Relaxed crystal structures

W6Ni16Si7 (Fm-3m), relaxed in r2SCAN:
{"group": "Fm-3m", "cell": {"a": 11.028}, "sites": [["W", "24e", 0.3199, 0, 0], ["Ni", "32f", 0.1166, 0.1166, 0.1166], ["Ni", "32f", 0.3292, 0.3292, 0.3292], ["Si", "4a", 0, 0, 0], ["Si", "24d", 0, 0.25, 0.25]]}

Ta6Ni16Be7 (Fm-3m), relaxed in r2SCAN:
{"group": "Fm-3m", "cell": {"a": 10.867}, "sites": [["Ta", "24e", 0.295, 0, 0], ["Ni", "32f", 0.1178, 0.1178, 0.1178], ["Ni", "32f", 0.3335, 0.3335, 0.3335], ["Be", "4a", 0, 0, 0], ["Be", "24d", 0, 0.25, 0.25]]}

W6Ni16Be7 (Fm-3m), relaxed in r2SCAN:
{"group": "Fm-3m", "cell": {"a": 10.719}, "sites": [["W", "24e", 0.2994, 0, 0], ["Ni", "32f", 0.1168, 0.1168, 0.1168], ["Ni", "32f", 0.3338, 0.3338, 0.3338], ["Be", "4a", 0, 0, 0], ["Be", "24d", 0, 0.25, 0.25]]}

Ta7Ni16Be6 (Fm-3m), relaxed in r2SCAN:
{"group": "Fm-3m", "cell": {"a": 11.026}, "sites": [["Ta", "24e", 0.2956, 0, 0], ["Ni", "32f", 0.1241, 0.1241, 0.1241], ["Ni", "32f", 0.3351, 0.3351, 0.3351], ["Ta", "4a", 0, 0, 0], ["Be", "24d", 0, 0.25, 0.25]]}
